Relaxed point defects in WMg3Cu4O8 (R-3m)

Each is one defect in a periodic cell, named by the atoms that it adds and removes. Nearby atoms may have rearranged, and its site needn't be the most stable one. Unless it was free, the lattice is the bulk crystal's, which may come from another functional.

Cu in place of one O atom (Cu53Mg39O103W13, charge +3), relaxed in r2SCAN:
208
Lattice="12.2623 -3.5398 5.7019 9.1967 1.7699 -11.4038 3.0656 8.8495 11.4038" pbc="T T T"
W 9.202 1.777 -11.354
Cu 10.697 2.648 -8.513
O 15.355 -0.142 -6.72
O 10.717 2.669 -6.661
O 13.599 2.701 -6.721
O 7.663 2.651 -6.648
Mg 7.474 0.776 -5.935
Mg 10.903 0.786 -5.95
Mg 9.189 3.761 -5.942
Mg 13.829 0.861 -5.667
Mg 16.867 0.881 -5.678
W 12.245 3.535 -5.67
O 6.192 1.828 -4.685
O 15.32 1.778 -4.681
O 12.152 1.85 -4.681
O 10.762 4.371 -4.696
O 16.745 -0.973 -4.648
O 20.052 -0.955 -4.622
O 13.603 4.316 -4.621
Cu 13.783 -0.964 -2.854
Cu 6.107 1.716 -2.86
Cu 12.018 1.741 -2.856
Cu 7.657 4.532 -2.869
Cu 10.919 4.819 -2.893
Cu 12.25 7.042 -2.86
Cu 16.91 -0.923 -2.84
Cu 19.968 -0.922 -2.795
Cu 15.375 1.782 -2.834
Cu 18.394 1.753 -2.842
Cu 13.796 4.448 -2.821
Cu 16.834 4.41 -2.85
Cu 9.295 0.671 -2.543
Cu 9.559 2.987 -2.402
O 21.448 1.936 -1.094
O 10.61 4.487 -1.057
O 7.564 -0.815 -1.03
O 10.842 -0.824 -1.043
O 13.67 -0.818 -1.044
O 17.055 -0.836 -1.028
O 6.146 1.641 -1.031
O 12.231 1.644 -1.033
O 18.434 1.562 -1.029
O 3.071 1.781 -1.009
O 9.204 1.763 -0.968
O 15.37 1.755 -0.981
O 7.79 4.481 -1.039
O 13.918 4.486 -1.011
O 16.743 4.499 -1.033
O 9.202 6.902 -1.049
O 15.334 6.924 -1.041
O 12.265 7.071 -1.019
Mg 3.059 0.011 -0.018
W 6.119 0.007 0.013
W 12.278 -0.002 -0.007
Mg 15.334 -0.009 -0.018
Mg 4.588 2.669 0.007
Mg 13.813 2.663 -0.007
Mg 16.873 2.671 -0.002
Mg 19.918 2.702 -0.011
W 9.191 5.333 0.046
Mg 12.283 5.309 0.002
W 15.344 5.317 0.025
Mg 18.395 5.322 -0.012
Mg 10.748 7.973 -0.021
Mg 13.803 7.971 -0.012
Mg 9.192 -0.048 0.146
W 18.402 -0.013 0.054
Mg 7.621 2.668 0.053
Mg 10.782 2.659 0.133
O 15.327 -1.754 0.993
O 12.258 -1.612 1.047
O 4.721 0.821 1.041
O 7.557 0.83 1.041
O 10.844 0.804 1.043
O 13.678 0.821 1.016
O 19.896 0.809 1.012
O 18.395 3.535 0.994
O 6.111 3.557 1.029
O 12.298 3.562 1.036
O 9.201 3.655 1.022
O 15.346 3.677 1.042
O 21.451 3.685 1.029
O 7.779 6.125 1.039
O 10.625 6.123 1.031
O 13.92 6.143 1.033
O 16.757 6.135 1.038
O 15.352 8.855 0.956
O 1.43 0.83 1.059
O 17.034 0.781 1.076
O 12.271 8.969 1.058
Cu 15.346 -1.749 2.846
Cu 13.811 0.907 2.833
Cu 3.027 3.534 2.849
Cu 18.404 3.523 2.842
Cu 21.472 3.539 2.843
Cu 13.804 6.209 2.849
Cu 19.935 6.225 2.85
Cu 9.123 8.779 2.787
Cu 15.431 8.817 2.785
Cu 9.202 -1.802 2.896
Cu 12.224 -1.782 2.866
Cu 4.549 0.847 2.86
Cu 10.716 0.84 2.859
Cu 16.827 0.848 2.878
Cu 7.643 0.883 2.865
Cu 6.091 3.539 2.874
Cu 9.163 3.554 2.852
Cu 12.279 3.606 2.879
Cu 15.324 3.561 2.861
Cu 7.605 6.184 2.855
Cu 10.726 6.219 2.851
Cu 16.889 6.216 2.853
Cu 18.414 8.841 2.861
Cu 12.245 8.899 2.891
O 13.923 0.986 4.648
O 9.05 8.761 4.623
O 15.467 8.779 4.622
O 12.257 -1.925 4.685
O 9.202 -1.774 4.735
O 7.769 0.948 4.68
O 10.587 0.971 4.664
O 16.737 0.96 4.688
O 3.021 3.347 4.661
O 9.168 3.412 4.671
O 15.326 3.422 4.678
O 6.079 3.511 4.724
O 18.401 3.53 4.687
O 12.252 3.6 4.726
O 7.499 6.23 4.675
O 16.999 6.241 4.673
O 4.677 6.253 4.67
O 10.852 6.322 4.668
O 13.652 6.324 4.662
O 19.82 6.264 4.665
O 23.13 6.277 4.688
O 12.255 8.846 4.746
Mg 10.727 -0.881 5.71
Mg 13.791 -0.875 5.68
Mg 6.132 1.754 5.711
W 9.185 1.772 5.709
Mg 12.251 1.793 5.674
W 15.314 1.783 5.715
Mg 18.377 1.77 5.693
Mg 4.577 4.425 5.698
Mg 7.633 4.41 5.714
Mg 10.696 4.423 5.702
Mg 13.803 4.428 5.709
Mg 16.868 4.422 5.705
Mg 19.918 4.426 5.673
W 6.091 7.066 5.698
Mg 9.138 7.051 5.703
W 12.253 7.08 5.71
Mg 15.372 7.06 5.692
W 18.415 7.07 5.698
Mg 21.474 7.076 5.715
O 12.262 0.025 6.652
O 15.306 0.149 6.737
O 9.194 0.153 6.749
O 7.762 2.588 6.74
O 10.599 2.6 6.731
O 13.899 2.6 6.738
O 16.739 2.599 6.736
O 3.05 5.291 6.698
O 9.191 5.317 6.702
O 15.307 5.327 6.711
O 21.46 5.279 6.661
O 6.096 5.44 6.742
O 18.401 5.438 6.739
O 7.513 7.881 6.731
O 16.985 7.884 6.736
O 10.814 7.976 6.715
O 13.696 7.975 6.707
O 12.251 5.53 6.776
Cu 12.261 0.113 8.477
Cu 10.751 2.656 8.547
Cu 9.21 5.344 8.549
Cu 13.971 7.773 8.521
Cu 10.6 7.862 8.538
Cu 7.663 7.95 8.542
Cu 13.76 2.649 8.553
Cu 16.854 2.618 8.553
Cu 6.124 5.297 8.553
Cu 12.251 5.31 8.579
Cu 18.385 5.297 8.556
Cu 15.3 5.363 8.56
Cu 4.572 7.978 8.567
O 10.846 2.758 10.365
O 13.676 2.762 10.37
O 12.263 5.197 10.391
O 18.348 5.159 10.374
O 9.204 5.327 10.392
O 15.314 5.331 10.406
O 4.468 8.043 10.386
O 7.811 8.052 10.351
Mg 13.786 0.936 11.372
W 12.256 3.56 11.414
Mg 15.308 3.554 11.41
Mg 7.673 6.197 11.379
Mg 10.727 6.201 11.413
Mg 13.791 6.196 11.428
Mg 16.846 6.188 11.423
Mg 19.878 6.168 11.409
O 10.837 4.363 12.44
O 9.202 7.233 12.444
O 16.955 4.347 12.453
O 13.67 4.361 12.459
O 12.261 7.043 12.456
Cu 13.774 4.478 14.276

One Cu vacancy (Cu51Mg39O104W13, charge -1), loosely relaxed in r2SCAN:
207
Lattice="12.2623 -3.5398 5.7019 9.1967 1.7699 -11.4038 3.0656 8.8495 11.4038" pbc="T T T"
Cu 15.323 0.004 -8.548
Cu 10.751 2.716 -8.53
O 15.321 -0.138 -6.73
O 12.263 0.003 -6.677
O 7.544 2.724 -6.743
O 10.859 2.728 -6.708
O 13.667 2.725 -6.705
Mg 4.594 0.885 -5.696
Mg 7.661 0.886 -5.713
Mg 10.732 0.895 -5.669
Mg 13.791 0.895 -5.664
Mg 16.861 0.885 -5.706
Mg 9.202 3.541 -5.72
W 12.262 3.472 -5.569
O 16.742 -0.956 -4.668
O 20.045 -0.944 -4.673
O 9.175 1.771 -4.701
O 15.35 1.77 -4.695
O 6.136 1.903 -4.671
O 10.82 4.385 -4.662
O 13.703 4.382 -4.661
O 12.259 1.924 -4.621
Cu 19.936 -0.864 -2.856
Cu 9.097 1.772 -2.856
Cu 18.346 1.764 -2.855
Cu 7.688 4.386 -2.854
Cu 16.841 4.375 -2.854
Cu 10.707 4.537 -2.855
Cu 13.815 4.515 -2.854
Cu 12.269 7.063 -2.859
Cu 13.819 -0.999 -2.847
Cu 16.839 -0.852 -2.847
Cu 6.19 1.765 -2.85
Cu 15.423 1.767 -2.849
O 12.268 1.616 -1.084
O 7.542 -0.813 -1.027
O 10.825 -0.845 -1.043
O 13.705 -0.846 -1.04
O 16.976 -0.818 -1.028
O 6.125 1.631 -1.028
O 18.392 1.632 -1.032
O 3.068 1.768 -0.978
O 9.175 1.768 -1.01
O 15.352 1.766 -1.002
O 21.444 1.772 -1.023
O 7.783 4.496 -1.034
O 10.608 4.502 -1.038
O 13.921 4.499 -1.038
O 16.744 4.49 -1.034
O 9.198 6.948 -1.034
O 15.33 6.948 -1.029
O 12.267 7.079 -1.006
W 12.264 0.069 -0.135
Mg 3.068 0.001 0.027
W 6.129 0.001 0.006
Mg 9.202 0 0.011
Mg 15.324 -0.002 0.017
W 18.395 -0.002 0
Mg 10.734 2.645 -0.042
Mg 13.794 2.644 -0.033
Mg 4.601 2.653 0.016
Mg 7.663 2.654 0.001
Mg 16.865 2.651 0.012
Mg 19.931 2.654 -0.003
W 9.196 5.31 0.002
Mg 12.264 5.31 -0.004
W 15.332 5.306 -0.001
Mg 18.399 5.309 -0.007
Mg 10.731 7.967 -0.002
Mg 13.798 7.966 0.007
O 15.343 -1.771 1.023
O 12.262 -1.599 1.02
O 7.545 0.819 1.035
O 10.858 0.816 0.999
O 13.667 0.811 1.005
O 16.985 0.812 1.042
O 19.814 0.814 1.028
O 6.137 3.544 0.998
O 12.261 3.536 0.973
O 18.399 3.541 1.002
O 9.204 3.676 1.026
O 15.323 3.677 1.033
O 21.467 3.674 1.023
O 7.78 6.129 1.035
O 10.613 6.132 1.033
O 13.914 6.127 1.033
O 16.748 6.125 1.033
O 15.329 8.848 1.023
O 12.262 8.988 1.03
O 1.404 0.823 1.054
O 4.724 0.818 1.058
Cu 12.271 -1.687 2.834
Cu 13.774 0.815 2.827
Cu 7.668 0.89 2.849
Cu 10.755 0.853 2.82
Cu 6.153 3.547 2.847
Cu 9.201 3.525 2.843
Cu 12.254 3.542 2.825
Cu 15.307 3.534 2.85
Cu 21.487 3.529 2.844
Cu 13.797 6.202 2.849
Cu 19.93 6.18 2.849
Cu 9.173 -1.776 2.854
Cu 15.337 -1.767 2.871
Cu 4.573 0.926 2.878
Cu 16.862 0.851 2.858
Cu 3.056 3.467 2.869
Cu 18.399 3.55 2.851
Cu 7.663 6.201 2.855
Cu 10.723 6.209 2.85
Cu 16.866 6.193 2.851
Cu 9.19 8.842 2.854
Cu 15.332 8.848 2.875
Cu 12.278 8.854 2.85
O 12.267 -1.915 4.65
O 13.924 0.945 4.647
O 10.605 0.952 4.641
O 9.19 -1.775 4.702
O 16.742 0.943 4.673
O 7.784 0.951 4.664
O 3.067 3.371 4.682
O 9.2 3.405 4.664
O 15.327 3.401 4.67
O 6.149 3.543 4.692
O 12.26 3.542 4.677
O 18.393 3.542 4.699
O 4.717 6.266 4.663
O 7.544 6.268 4.675
O 10.843 6.265 4.668
O 13.677 6.262 4.666
O 16.977 6.259 4.669
O 19.809 6.259 4.669
O 23.109 6.266 4.675
O 12.268 8.711 4.669
O 9.191 8.847 4.702
W 12.266 -3.529 5.702
Mg 10.727 -0.884 5.684
Mg 13.794 -0.885 5.703
Mg 6.127 1.77 5.687
W 9.2 1.768 5.694
Mg 12.259 1.77 5.673
W 15.323 1.759 5.7
Mg 18.393 1.771 5.698
Mg 1.556 4.402 5.654
Mg 4.576 4.402 5.659
Mg 7.663 4.425 5.705
Mg 10.731 4.424 5.696
Mg 13.791 4.423 5.694
Mg 16.857 4.423 5.703
Mg 19.925 4.424 5.705
W 6.122 7.081 5.708
Mg 9.192 7.08 5.71
W 12.26 7.082 5.701
Mg 15.327 7.079 5.704
W 18.394 7.08 5.701
Mg 21.459 7.078 5.708
O 12.257 0.003 6.679
O 9.204 0.137 6.727
O 7.787 2.58 6.729
O 10.621 2.582 6.724
O 13.902 2.583 6.721
O 16.74 2.585 6.729
O 3.066 5.311 6.697
O 9.198 5.307 6.704
O 15.322 5.31 6.707
O 21.458 5.308 6.708
O 6.123 5.445 6.733
O 12.261 5.441 6.73
O 18.39 5.444 6.739
O 7.543 7.897 6.741
O 10.848 7.897 6.736
O 13.672 7.888 6.739
O 16.981 7.888 6.739
O 15.321 0.146 6.754
Cu 12.248 0.003 8.532
Cu 10.748 2.64 8.544
Cu 13.785 2.649 8.54
Cu 16.873 2.651 8.546
Cu 6.108 5.299 8.552
Cu 9.2 5.313 8.552
Cu 12.281 5.331 8.555
Cu 15.325 5.325 8.56
Cu 18.355 5.335 8.564
Cu 13.794 7.851 8.554
Cu 4.597 7.966 8.564
Cu 7.647 7.971 8.562
Cu 10.759 7.996 8.558
O 10.851 2.722 10.365
O 13.681 2.725 10.359
O 12.27 5.175 10.374
O 18.384 5.177 10.383
O 9.197 5.312 10.401
O 15.327 5.307 10.408
O 4.49 8.036 10.383
O 7.773 8.036 10.381
W 12.271 3.539 11.399
Mg 15.327 3.539 11.403
Mg 7.663 6.195 11.409
Mg 10.73 6.194 11.403
Mg 13.818 6.218 11.448
Mg 16.837 6.218 11.453
O 10.848 4.352 12.432
O 13.677 4.354 12.443
O 16.973 4.354 12.449
O 12.244 7.078 12.413
O 9.193 7.213 12.441
Cu 13.779 4.433 14.262
